Relaxed crystal structures

ZrSnTe4 (Cmc21), relaxed in HSE06+D3:
{"group": "Cmc2_1", "cell": {"a": 4.002, "b": 15.621, "c": 11.166}, "sites": [["Zr", "4a", 0, 0.1466, 0], ["Sn", "4a", 0, 0.2765, 0.1885], ["Te", "4a", 0, 0.1045, 0.7365], ["Te", "4a", 0, 0.2216, 0.4314], ["Te", "4a", 0, 0.4023, 0.6851], ["Te", "4a", 0, 0.4911, 0.4753]]}

HfSnTe4 (Cmc21), relaxed in HSE06+D3:
{"group": "Cmc2_1", "cell": {"a": 4.001, "b": 15.594, "c": 11.167}, "sites": [["Hf", "4a", 0, 0.1466, 0], ["Sn", "4a", 0, 0.2775, 0.1869], ["Te", "4a", 0, 0.104, 0.7385], ["Te", "4a", 0, 0.2233, 0.4308], ["Te", "4a", 0, 0.4013, 0.6862], ["Te", "4a", 0, 0.4909, 0.4767]]}

TiGeTe4 (Cmc21), relaxed in HSE06+D3:
{"group": "Cmc2_1", "cell": {"a": 3.829, "b": 15.142, "c": 10.593}, "sites": [["Ti", "4a", 0, 0.1506, 0], ["Ge", "4a", 0, 0.27, 0.1816], ["Te", "4a", 0, 0.1157, 0.7289], ["Te", "4a", 0, 0.2225, 0.4249], ["Te", "4a", 0, 0.3979, 0.6888], ["Te", "4a", 0, 0.4853, 0.4678]]}

ZrGeTe4 (Cmc21), relaxed in HSE06+D3:
{"group": "Cmc2_1", "cell": {"a": 3.932, "b": 15.402, "c": 10.802}, "sites": [["Zr", "4a", 0, 0.1493, 0], ["Ge", "4a", 0, 0.2718, 0.1901], ["Te", "4a", 0, 0.1162, 0.7259], ["Te", "4a", 0, 0.2184, 0.4254], ["Te", "4a", 0, 0.4018, 0.6902], ["Te", "4a", 0, 0.4906, 0.4715]]}

HfGeTe4 (Cmc21), relaxed in HSE06+D3:
{"group": "Cmc2_1", "cell": {"a": 3.934, "b": 15.392, "c": 10.782}, "sites": [["Hf", "4a", 0, 0.1496, 0], ["Ge", "4a", 0, 0.2722, 0.1889], ["Te", "4a", 0, 0.1161, 0.7269], ["Te", "4a", 0, 0.2196, 0.4253], ["Te", "4a", 0, 0.4009, 0.6912], ["Te", "4a", 0, 0.4898, 0.4719]]}

TiSnTe4 (Cmc21), relaxed in HSE06+D3:
{"group": "Cmc2_1", "cell": {"a": 3.901, "b": 15.336, "c": 10.985}, "sites": [["Ti", "4a", 0, 0.1472, 0], ["Sn", "4a", 0, 0.2762, 0.1774], ["Te", "4a", 0, 0.1036, 0.7407], ["Te", "4a", 0, 0.2264, 0.4284], ["Te", "4a", 0, 0.3988, 0.6839], ["Te", "4a", 0, 0.4868, 0.4724]]}

ZrGeTe4 (Cmc21), relaxed in vdW-DF-cx:
{"group": "Cmc2_1", "cell": {"a": 3.968, "b": 15.821, "c": 10.966}, "sites": [["Zr", "4a", 0, 0.1506, 0], ["Ge", "4a", 0, 0.2717, 0.1892], ["Te", "4a", 0, 0.1164, 0.7268], ["Te", "4a", 0, 0.2198, 0.4258], ["Te", "4a", 0, 0.3996, 0.6901], ["Te", "4a", 0, 0.4866, 0.4696]]}
